Relaxed surfaces of Mg3Hf5N8 (R-3m)

Miller indices refer to the conventional cell with roughly a = 6.3 Å, c = 15.5 Å. A slab's termination, or an adsorbate's site, needn't be the most stable one. Unless it was free, the lattice is the bulk crystal's, which may come from another functional.

A (01-12) slab (15 Hf, 9 Mg and 24 N atoms), relaxed in r2SCAN with the first 16 atoms held:
48
Lattice="6.328 0 0 0 6.3411 0 0 0 26.2458" pbc="T T F"
N 0.036 0 12.017
Hf 1.602 1.585 12.016
Mg 4.766 1.585 12.016
N 0.071 3.171 11.979
N 3.168 3.171 12.015
Hf 1.602 4.756 12.016
Mg 4.766 4.756 12.016
N 3.132 0 12.052
N 1.616 1.576 14.244
N 1.616 4.765 14.244
Hf 0.026 0 14.255
Hf 3.19 0 14.255
N 4.765 1.576 14.267
Mg 0.026 3.171 14.255
Hf 3.19 3.171 14.255
N 4.765 4.765 14.267
N 3.249 0 7.48
N 6.279 0 7.581
Mg 1.616 1.555 7.562
Hf 4.727 1.564 7.599
N 3.239 3.171 7.582
N 6.266 3.171 7.578
Mg 1.616 4.786 7.562
Hf 4.727 4.777 7.599
N 4.765 1.587 9.704
N 4.765 4.755 9.704
Hf 0.056 0 9.797
Mg 3.181 0 9.786
N 1.6 1.591 9.787
Hf 0.035 3.171 9.764
Hf 3.148 3.171 9.803
N 1.6 4.75 9.787
N 0.041 0 16.544
N 3.231 0 16.462
Mg 1.615 1.578 16.467
Hf 4.754 1.57 16.467
Mg 1.615 4.763 16.467
Hf 4.754 4.771 16.467
N 3.184 3.171 16.552
N 6.321 3.171 16.563
Hf 0.059 0 18.624
Hf 0.052 3.171 18.632
Hf 3.171 3.171 18.631
Mg 3.16 0 18.668
N 4.805 1.606 18.732
N 4.805 4.736 18.732
N 1.594 1.611 18.765
N 1.594 4.73 18.765
